Relaxed structures: I41/amd Sn(110) on P21/c Pt5Se4(10-2)

11 cells of Sn(110) on 2 of Pt5Se4(10-2), with [1-15] along [010]; the film is strained by +3.5% and −3.8% in the plane and +0.6% along its normal. The learned potential PET-MAD placed the film on the substrate, for up to three pairs of terminations. DFT then relaxed up to 6 Å on each side of the interface, with the rest of the substrate held and the rest of the film rigid, and the same atoms of each slab alone.

The interface (Pt60Se48Sn66), relaxed in r2SCAN+rVV10:
174
Lattice="-9.2729 0 0 -4.6365 -15.523 0 0 0 38.4" pbc="T T F"
Se -7.676 -8.906 6.724
Se -3.039 -8.906 6.724
Se -8.554 -1.149 6.721
Se -3.918 -1.149 6.721
Pt -10.918 -10.908 7.085
Pt -6.281 -10.908 7.085
Pt -9.945 -3.152 7.079
Pt -5.308 -3.152 7.079
Se -9.165 -12.619 7.229
Se -4.529 -12.619 7.229
Se -7.064 -4.857 7.225
Se -2.428 -4.857 7.225
Pt -9.921 -14.995 7.907
Pt -5.285 -14.995 7.907
Pt -10.94 -7.228 7.911
Pt -6.303 -7.228 7.911
Pt -9.36 -9.34 8.466
Pt -4.723 -9.34 8.466
Pt -6.867 -1.583 8.461
Pt -2.231 -1.583 8.461
Pt -12.48 -11.498 9.052
Pt -7.843 -11.498 9.052
Pt -8.382 -3.736 9.051
Pt -3.746 -3.736 9.051
Se -11.393 -13.806 9.425
Se -6.757 -13.806 9.425
Se -9.469 -6.04 9.428
Se -4.833 -6.04 9.428
Pt -7.812 -7.791 9.962
Pt -3.175 -7.791 9.962
Pt -8.412 -0.031 9.961
Pt -3.776 -0.031 9.961
Se -11.075 -9.807 10.191
Se -6.439 -9.807 10.191
Se -9.79 -2.047 10.188
Se -5.154 -2.047 10.188
Se -8.675 -12.018 11.361
Se -4.038 -12.018 11.361
Se -7.555 -4.256 11.362
Se -2.918 -4.256 11.362
Pt -10.054 -14.013 11.539
Pt -5.418 -14.013 11.539
Pt -10.808 -6.252 11.541
Pt -6.172 -6.252 11.541
Se -9.097 -7.976 12.025
Se -4.46 -7.976 12.025
Se -7.131 -0.214 12.025
Se -2.495 -0.214 12.025
Pt -10.029 -10.331 12.5
Pt -5.392 -10.331 12.5
Pt -6.199 -2.569 12.5
Pt -1.563 -2.569 12.5
Pt -11.591 -12.44 13.074
Pt -6.955 -12.44 13.074
Pt -9.273 -4.678 13.074
Pt -4.636 -4.678 13.074
Pt -13.154 -14.548 13.648
Pt -8.517 -14.548 13.648
Pt -7.71 -6.787 13.648
Pt -3.074 -6.787 13.648
Se -11.415 -9.142 14.123
Se -6.778 -9.142 14.123
Se -9.449 -1.38 14.123
Se -4.813 -1.38 14.123
Pt -8.48 -10.879 14.611
Pt -3.853 -10.876 14.599
Pt -7.747 -3.121 14.595
Pt -3.1 -3.116 14.605
Se -9.89 -12.87 14.754
Se -5.249 -12.869 14.773
Se -6.338 -5.111 14.758
Se -1.702 -5.112 14.768
Se -12.161 -15.093 15.983
Se -7.464 -15.031 15.967
Se -8.717 -7.314 16.009
Se -4.084 -7.305 15.98
Pt -10.075 -9.35 16.19
Pt -5.414 -9.348 16.197
Pt -6.168 -1.604 16.173
Pt -1.52 -1.561 16.184
Se -11.743 -11.112 16.689
Se -7.074 -11.098 16.72
Se -9.167 -3.348 16.688
Se -4.487 -3.346 16.711
Pt -10.732 -13.47 17.111
Pt -6.065 -13.428 17.206
Pt -10.145 -5.701 17.198
Pt -5.504 -5.696 17.153
Pt -4.521 -0.037 17.588
Pt -7.009 -7.816 17.672
Pt -2.425 -7.807 17.664
Pt -9.193 -0.022 17.69
Pt -3.842 -9.963 18.332
Pt -8.511 -9.913 18.284
Pt -7.745 -2.19 18.269
Pt -3.068 -2.147 18.299
Se -9.362 -12.3 18.748
Se -7.031 -4.643 18.752
Se -4.587 -12.412 18.934
Se -2.303 -4.573 18.86
Pt -7.723 -14.066 19.307
Pt -8.632 -6.419 19.328
Pt -3.987 -6.339 19.32
Se -6.12 -0.672 19.295
Pt -12.124 -14.156 19.362
Se -10.122 -8.384 19.407
Se -5.377 -8.376 19.419
Se -1.589 -0.517 19.416
Sn -11.696 -10.516 20.629
Sn -7.479 -10.152 20.808
Sn -8.852 -2.15 20.792
Sn -4.163 -2.1 20.806
Sn -5.445 -4.707 20.905
Sn -9.851 -13.698 21.083
Sn -6.23 -12.854 21.091
Sn -9.963 -4.927 21.054
Sn -7.708 -7.354 21.637
Sn -3.01 -6.614 21.741
Sn -13.011 -14.686 21.79
Sn -9.219 -11.44 23.065
Sn -4.329 -0.253 23.118
Sn -3.369 -9.08 23.209
Sn -6.986 -1.716 23.162
Sn -3.45 -4.201 23.423
Sn -6.188 -10.015 23.52
Sn -11.996 -12.596 23.587
Sn -9.837 -7.543 23.621
Sn -6.437 -5.616 23.601
Sn -0.795 -2.662 23.567
Sn -6.15 -14.86 23.658
Sn -7.628 -12.867 25.305
Sn -10.412 -14.319 25.423
Sn -10.76 -10.098 25.366
Sn -4.819 -7.342 25.371
Sn -8.567 -4.508 25.374
Sn -5.508 -3.102 25.437
Sn -8.468 -0.279 25.403
Sn -4.753 -11.612 25.495
Sn -7.856 -8.687 25.517
Sn -2.118 -5.892 25.47
Sn -2.833 -1.649 25.523
Sn -7.265 -15.055 27.55
Sn -4.314 -13.644 27.55
Sn -10.637 -12.233 27.55
Sn -7.686 -10.822 27.55
Sn -4.736 -9.411 27.55
Sn -11.058 -7.999 27.55
Sn -8.108 -6.588 27.55
Sn -5.157 -5.177 27.55
Sn -2.207 -3.766 27.55
Sn -8.529 -2.355 27.55
Sn -5.579 -0.944 27.55
Sn -11.914 -15.068 29.635
Sn -8.964 -13.657 29.635
Sn -6.013 -12.246 29.635
Sn -12.336 -10.835 29.635
Sn -9.385 -9.423 29.635
Sn -6.435 -8.012 29.635
Sn -3.484 -6.601 29.635
Sn -9.807 -5.19 29.635
Sn -6.856 -3.779 29.635
Sn -3.906 -2.367 29.635
Sn -0.955 -0.956 29.635
Sn -5.789 -14.362 31.697
Sn -12.111 -12.951 31.697
Sn -9.161 -11.54 31.697
Sn -6.21 -10.129 31.697
Sn -3.26 -8.717 31.697
Sn -9.582 -7.306 31.697
Sn -6.632 -5.895 31.697
Sn -3.681 -4.484 31.697
Sn -10.003 -3.073 31.697
Sn -7.053 -1.662 31.697
Sn -4.103 -0.25 31.697

The strained slab of I41/amd Sn(110) alone (Sn66), relaxed in r2SCAN+rVV10:
66
Lattice="-9.2729 0 0 -4.6365 -15.523 0 0 0 24" pbc="T T F"
Sn -11.028 -15.24 6.838
Sn -8.079 -13.829 6.838
Sn -5.127 -12.418 6.838
Sn -11.45 -11.008 6.837
Sn -8.5 -9.595 6.836
Sn -5.549 -8.184 6.837
Sn -2.598 -6.774 6.838
Sn -8.919 -5.364 6.838
Sn -5.969 -3.951 6.839
Sn -3.018 -2.539 6.838
Sn -9.341 -1.129 6.838
Sn -5.818 -14.717 8.792
Sn -12.14 -13.306 8.794
Sn -9.19 -11.893 8.792
Sn -6.24 -10.482 8.791
Sn -3.289 -9.072 8.792
Sn -9.61 -7.661 8.793
Sn -6.659 -6.25 8.793
Sn -3.709 -4.838 8.793
Sn -10.03 -3.428 8.793
Sn -7.081 -2.015 8.793
Sn -4.131 -0.605 8.793
Sn -9.991 -14.322 10.918
Sn -7.042 -12.911 10.918
Sn -4.093 -11.5 10.918
Sn -10.415 -10.089 10.918
Sn -7.465 -8.678 10.918
Sn -4.513 -7.267 10.918
Sn -10.836 -5.855 10.918
Sn -7.883 -4.444 10.918
Sn -4.934 -3.033 10.918
Sn -1.982 -1.622 10.918
Sn -8.306 -0.211 10.918
Sn -7.253 -15.07 13.012
Sn -4.303 -13.659 13.012
Sn -10.625 -12.248 13.012
Sn -7.675 -10.836 13.012
Sn -4.724 -9.425 13.012
Sn -11.047 -8.014 13.012
Sn -8.096 -6.603 13.012
Sn -5.146 -5.192 13.012
Sn -2.195 -3.78 13.012
Sn -8.518 -2.369 13.012
Sn -5.567 -0.958 13.012
Sn -11.903 -15.083 15.098
Sn -8.953 -13.671 15.098
Sn -6.002 -12.26 15.098
Sn -12.324 -10.849 15.098
Sn -9.374 -9.438 15.098
Sn -6.423 -8.027 15.098
Sn -3.473 -6.616 15.098
Sn -9.795 -5.205 15.098
Sn -6.845 -3.793 15.098
Sn -3.894 -2.382 15.098
Sn -0.944 -0.971 15.098
Sn -5.777 -14.377 17.16
Sn -12.1 -12.966 17.16
Sn -9.149 -11.555 17.16
Sn -6.199 -10.143 17.16
Sn -3.248 -8.732 17.16
Sn -9.571 -7.321 17.16
Sn -6.62 -5.91 17.16
Sn -3.67 -4.499 17.16
Sn -9.992 -3.087 17.16
Sn -7.042 -1.676 17.16
Sn -4.091 -0.265 17.16
